Relaxed structures: Pm-3m TmMg(110) on P-3m1 Ge2Sb2Te5(0001)

4 cells of TmMg(110) on 5 of Ge2Sb2Te5(0001), with [001] along [1-100]; the film is strained by +0.4% and −1.6% in the plane and +0.8% along its normal. The learned potential PET-MAD placed the film on the substrate, for up to three pairs of terminations. DFT then relaxed up to 6 Å on each side of the interface, with the rest of the substrate held and the rest of the film rigid, and the same atoms of each slab alone.

The interface (20 Ge, 20 Mg, 20 Sb, 50 Te and 20 Tm atoms), relaxed in r2SCAN+rVV10:
130
Lattice="0 7.3495 0 -10.6082 -3.6748 0 0 0 60.48" pbc="T T F"
Te -8.483 -2.448 7.704
Te -10.605 1.227 7.704
Te -6.362 1.227 7.704
Te -2.118 1.227 7.704
Te -4.24 4.902 7.704
Sb -10.603 -3.671 9.41
Sb -8.481 0.004 9.41
Sb -4.238 0.004 9.41
Sb -6.359 3.679 9.41
Sb -2.116 3.679 9.41
Te -10.606 -1.223 11.425
Te -6.363 -1.223 11.425
Te -8.485 2.452 11.425
Te -4.241 2.452 11.425
Te -2.12 6.127 11.425
Ge -8.486 -2.45 13.085
Ge -6.365 1.225 13.085
Ge -2.122 1.225 13.085
Ge -4.243 4.9 13.085
Ge 0 4.9 13.085
Te -8.486 0 14.804
Te -4.243 0 14.804
Te 0 0 14.804
Te -6.365 3.675 14.804
Te -2.122 3.675 14.804
Ge -6.365 -1.225 16.523
Ge -8.486 2.45 16.523
Ge -4.243 2.45 16.523
Ge 0 2.45 16.523
Ge -2.122 6.125 16.523
Te -8.486 -2.45 18.182
Te -6.365 1.225 18.182
Te -2.122 1.225 18.182
Te -4.243 4.9 18.182
Te 0 4.9 18.182
Sb -8.486 0 20.211
Sb -4.243 0 20.211
Sb 0 0 20.211
Sb -6.365 3.675 20.211
Sb -2.122 3.675 20.211
Te -6.365 -1.225 21.914
Te -8.486 2.45 21.914
Te -4.243 2.45 21.914
Te 0 2.45 21.914
Te -2.122 6.125 21.914
Te -8.486 -2.45 25.024
Te -6.365 1.225 25.024
Te -2.122 1.225 25.024
Te -4.243 4.9 25.024
Te 0 4.9 25.024
Sb -8.486 0 26.727
Sb -4.243 0 26.727
Sb 0 0 26.727
Sb -6.365 3.675 26.727
Sb -2.122 3.675 26.727
Te -6.365 -1.225 28.756
Te -8.486 2.45 28.756
Te -4.243 2.45 28.756
Te 0 2.45 28.756
Te -2.122 6.125 28.756
Ge -8.486 -2.45 30.416
Ge -6.365 1.225 30.416
Ge -2.122 1.225 30.416
Ge -4.243 4.9 30.416
Ge 0 4.9 30.416
Te -8.486 0 32.134
Te -4.243 0 32.134
Te 0 0 32.134
Te -6.365 3.675 32.134
Te -2.122 3.675 32.134
Ge -6.365 -1.225 33.853
Ge -8.486 2.45 33.853
Ge -4.243 2.45 33.853
Ge 0 2.45 33.853
Ge -2.122 6.125 33.853
Te -4.253 4.912 35.381
Te -6.425 1.211 35.521
Te -2.074 1.206 35.526
Te -8.429 -2.317 35.571
Te -0.07 5.017 35.574
Sb -8.6 0.001 37.383
Sb -10.512 3.66 37.351
Sb -5.83 3.026 37.674
Sb -2.66 2.949 37.773
Sb -4.266 0.795 38.887
Te -8.123 2.541 39.457
Te -0.317 2.566 39.489
Te -7.09 -1.113 39.584
Te -1.431 6.305 39.6
Te -4.21 4.283 40.287
Tm -6.864 4.265 41.743
Tm -1.506 4.272 41.731
Mg -9.334 -1.117 41.849
Mg -4.117 -0.827 41.839
Tm -6.936 0.777 41.781
Tm -1.297 0.764 41.846
Mg -4.128 2.129 41.862
Mg -9.569 2.47 41.882
Tm -9.448 -3.005 44.417
Mg -6.811 -1.152 44.363
Tm -9.487 0.657 44.422
Mg -6.815 2.497 44.426
Mg -1.526 2.52 44.442
Tm -4.182 4.338 44.366
Mg -1.524 6.174 44.383
Tm -4.165 0.664 44.54
Mg -9.47 -1.17 47.074
Mg -4.165 -1.17 47.074
Tm -6.817 0.668 47.074
Tm -1.513 0.668 47.074
Mg -9.47 2.505 47.074
Mg -4.165 2.505 47.074
Tm -6.817 4.343 47.074
Tm -1.513 4.343 47.074
Mg -6.812 -1.169 49.741
Mg -6.812 2.506 49.741
Mg -1.507 2.506 49.741
Mg -1.507 6.181 49.741
Tm -9.468 -3.007 49.835
Tm -9.468 0.668 49.835
Tm -4.164 0.668 49.835
Tm -4.164 4.342 49.835
Tm -6.816 0.67 52.387
Tm -1.512 0.67 52.387
Tm -6.816 4.344 52.387
Tm -1.512 4.344 52.387
Mg -9.469 -1.167 52.557
Mg -4.164 -1.167 52.557
Mg -9.469 2.508 52.557
Mg -4.164 2.508 52.557

The strained slab of Pm-3m TmMg(110) alone (20 Mg and 20 Tm atoms), relaxed in r2SCAN+rVV10:
40
Lattice="0 7.3495 0 -10.6082 -3.6748 0 0 0 24" pbc="T T F"
Mg -9.487 -1.152 6.532
Mg -4.183 -1.152 6.532
Mg -9.487 2.523 6.532
Mg -4.183 2.523 6.532
Tm -6.835 0.686 6.881
Tm -1.531 0.686 6.881
Tm -6.835 4.36 6.882
Tm -1.531 4.36 6.882
Tm -9.487 -2.989 9.22
Tm -9.487 0.686 9.22
Tm -4.183 0.686 9.22
Tm -4.183 4.36 9.22
Mg -6.835 -1.152 9.438
Mg -6.835 2.523 9.438
Mg -1.531 2.523 9.438
Mg -1.531 6.198 9.438
Mg -9.49 -1.152 12.002
Mg -4.186 -1.152 12.002
Tm -6.838 0.685 12.002
Tm -1.534 0.685 12.002
Mg -9.49 2.523 12.002
Mg -4.186 2.523 12.002
Tm -6.838 4.36 12.002
Tm -1.534 4.36 12.002
Mg -6.832 -1.151 14.669
Mg -6.832 2.524 14.669
Mg -1.528 2.524 14.669
Mg -1.528 6.198 14.669
Tm -9.489 -2.989 14.764
Tm -9.489 0.685 14.764
Tm -4.185 0.685 14.764
Tm -4.185 4.36 14.764
Tm -6.836 0.687 17.316
Tm -1.532 0.687 17.316
Tm -6.836 4.362 17.316
Tm -1.532 4.362 17.316
Mg -9.489 -1.149 17.486
Mg -4.185 -1.149 17.486
Mg -9.489 2.525 17.486
Mg -4.185 2.526 17.486
